Relaxed crystal structures

CsLi2Sb (Fm-3m), relaxed in r2SCAN:
{"group": "Fm-3m", "cell": {"a": 7.689}, "sites": [["Sb", "4a", 0, 0, 0], ["Cs", "4b", 0.5, 0.5, 0.5], ["Li", "8c", 0.25, 0.25, 0.25]]}

K3Ag3BiSb (R3m), relaxed in r2SCAN:
{"group": "R3m", "cell": {"a": 6.172, "c": 22.983}, "sites": [["Ag", "9b", 0.5, 0.5, 0], ["Sb", "3a", 0, 0, 0.2435], ["Bi", "3a", 0, 0, 0.7608], ["K", "3a", 0, 0, 0.0885], ["K", "3a", 0, 0, 0.9169], ["K", "3a", 0, 0, 0.5046]]}

K3Au3BiSb (R3m), relaxed in r2SCAN:
{"group": "R3m", "cell": {"a": 6.262, "c": 21.898}, "sites": [["Au", "9b", 0.5029, 0.4971, 0], ["Sb", "3a", 0, 0, 0.2447], ["Bi", "3a", 0, 0, 0.7644], ["K", "3a", 0, 0, 0.0828], ["K", "3a", 0, 0, 0.925], ["K", "3a", 0, 0, 0.5083]]}

K3AgAu2Sb2 (C2/m), relaxed in r2SCAN:
{"group": "C2/m", "cell": {"a": 10.525, "b": 6.342, "c": 8.015, "beta": 113.37}, "sites": [["Ag", "2b", 0, 0.5, 0], ["Au", "4e", 0.25, 0.25, 0], ["Sb", "4i", 0.2428, 0, 0.7262], ["K", "4i", 0.0849, 0, 0.2472], ["K", "2d", 0, 0.5, 0.5]]}
